Relaxed structures: Im-3m Cr(111) on Pnma PtSi(101)

4 cells of Cr(111) on 2 of PtSi(101), with [1-21] along [010]; the film is strained by −0.2% and −2.2% in the plane and +1.3% along its normal. The learned potential PET-MAD placed the film on the substrate, for up to three pairs of terminations. DFT then relaxed up to 6 Å on each side of the interface, with the rest of the substrate held and the rest of the film rigid, and the same atoms of each slab alone.

The interface (Cr56Pt24Si24), relaxed in r2SCAN+rVV10:
104
Lattice="7.2123 0 0 0 8.1648 0 0 0 38.4" pbc="T T F"
Si 0.901 5.942 7.641
Si 4.507 5.942 7.641
Pt 2.698 4.354 7.737
Pt 6.305 4.354 7.737
Pt 0.9 0.203 7.773
Pt 4.506 0.203 7.773
Si 0.899 2.577 8.302
Si 4.505 2.577 8.302
Si 2.705 0.484 9.207
Si 6.311 0.484 9.207
Si 2.713 5.231 9.881
Si 6.319 5.231 9.881
Pt 2.697 2.79 10.136
Pt 6.304 2.79 10.136
Pt 0.911 6.804 10.164
Pt 4.517 6.804 10.164
Pt 2.71 0.395 11.659
Pt 6.316 0.395 11.659
Pt 0.896 4.449 11.719
Pt 4.502 4.449 11.719
Si 0.904 2.035 11.836
Si 4.51 2.035 11.836
Si 0.901 6.823 12.539
Si 4.508 6.823 12.539
Si 2.705 4.743 13.31
Si 6.311 4.743 13.31
Si 2.718 1.33 14.005
Si 6.336 1.405 14.036
Pt 4.453 3.034 14.139
Pt 2.733 7.068 14.133
Pt 6.368 7.17 14.094
Pt 0.915 3.026 14.181
Pt 4.547 0.576 15.649
Pt 6.21 4.861 15.647
Pt 1.082 0.634 15.749
Pt 2.634 4.728 15.771
Si 0.836 6.413 15.918
Si 4.484 6.425 16.212
Si 4.764 2.86 16.475
Si 1.154 2.949 16.644
Si 2.825 0.99 17.433
Pt 6.549 7.412 17.615
Pt 6.464 3.339 17.981
Si 2.566 5.512 18.008
Pt 3.331 3.206 18.321
Pt 3.882 7.372 18.551
Si 0.137 1.206 18.789
Si 0.132 5.392 18.85
Cr 4.99 1.406 19.528
Cr 1.393 7.351 19.512
Cr 4.951 5.147 19.595
Cr 1.245 3.282 19.767
Cr 2.524 1.232 20.226
Cr 6.172 7.344 20.326
Cr 2.525 5.27 20.424
Cr 6.206 3.261 20.602
Cr 3.77 7.348 21.246
Cr 0.151 1.186 21.305
Cr 3.751 3.244 21.273
Cr 0.148 5.331 21.34
Cr 4.948 1.2 22.086
Cr 4.951 5.307 22.115
Cr 1.368 7.347 22.099
Cr 1.377 3.245 22.165
Cr 2.562 1.204 22.955
Cr 6.167 3.25 23.022
Cr 2.562 5.3 22.978
Cr 6.157 7.339 22.971
Cr 0.155 1.203 23.831
Cr 3.768 3.248 23.829
Cr 0.159 5.299 23.84
Cr 3.76 7.336 23.824
Cr 4.962 1.206 24.684
Cr 1.365 3.249 24.697
Cr 4.963 5.295 24.689
Cr 1.359 7.335 24.685
Cr 2.561 1.21 25.536
Cr 6.167 3.251 25.536
Cr 2.561 5.292 25.536
Cr 6.167 7.333 25.536
Cr 0.157 1.21 26.399
Cr 3.763 3.251 26.399
Cr 0.157 5.292 26.399
Cr 3.763 7.333 26.399
Cr 4.965 1.21 27.262
Cr 1.359 3.251 27.262
Cr 4.965 5.292 27.262
Cr 1.359 7.333 27.262
Cr 2.561 1.21 28.125
Cr 6.167 3.251 28.125
Cr 2.561 5.292 28.125
Cr 6.167 7.333 28.125
Cr 0.157 1.21 28.988
Cr 3.763 3.251 28.988
Cr 0.157 5.292 28.988
Cr 3.763 7.333 28.988
Cr 4.965 1.21 29.851
Cr 1.359 3.251 29.851
Cr 4.965 5.292 29.851
Cr 1.359 7.333 29.851
Cr 2.561 1.21 30.714
Cr 6.167 3.251 30.714
Cr 2.561 5.292 30.714
Cr 6.167 7.333 30.714

The strained slab of Im-3m Cr(111) alone (Cr56), relaxed in r2SCAN+rVV10:
56
Lattice="7.2123 0 0 0 8.1648 0 0 0 25.6" pbc="T T F"
Cr 5.062 1.151 7.224
Cr 1.456 3.192 7.224
Cr 5.062 5.233 7.224
Cr 1.456 7.274 7.224
Cr 2.656 1.151 8.154
Cr 6.262 3.192 8.154
Cr 2.656 5.233 8.154
Cr 6.262 7.275 8.154
Cr 0.251 1.151 8.886
Cr 3.857 3.192 8.886
Cr 0.251 5.233 8.886
Cr 3.857 7.275 8.886
Cr 5.055 1.151 9.815
Cr 1.449 3.192 9.815
Cr 5.055 5.234 9.815
Cr 1.449 7.275 9.815
Cr 2.652 1.151 10.664
Cr 6.258 3.192 10.664
Cr 2.652 5.233 10.664
Cr 6.258 7.275 10.664
Cr 0.246 1.151 11.514
Cr 3.852 3.192 11.514
Cr 0.246 5.233 11.514
Cr 3.852 7.275 11.514
Cr 5.054 1.151 12.383
Cr 1.448 3.192 12.383
Cr 5.054 5.233 12.383
Cr 1.448 7.275 12.383
Cr 2.65 1.151 13.232
Cr 6.256 3.192 13.232
Cr 2.65 5.233 13.232
Cr 6.256 7.275 13.232
Cr 0.245 1.151 14.095
Cr 3.852 3.192 14.095
Cr 0.245 5.233 14.095
Cr 3.852 7.275 14.095
Cr 5.054 1.151 14.957
Cr 1.448 3.192 14.957
Cr 5.054 5.233 14.957
Cr 1.448 7.275 14.957
Cr 2.65 1.151 15.82
Cr 6.256 3.192 15.82
Cr 2.65 5.233 15.82
Cr 6.256 7.275 15.82
Cr 0.245 1.151 16.683
Cr 3.852 3.192 16.683
Cr 0.245 5.233 16.683
Cr 3.852 7.275 16.683
Cr 5.054 1.151 17.547
Cr 1.448 3.192 17.547
Cr 5.054 5.233 17.547
Cr 1.448 7.275 17.547
Cr 2.65 1.151 18.41
Cr 6.256 3.192 18.41
Cr 2.65 5.233 18.41
Cr 6.256 7.275 18.41
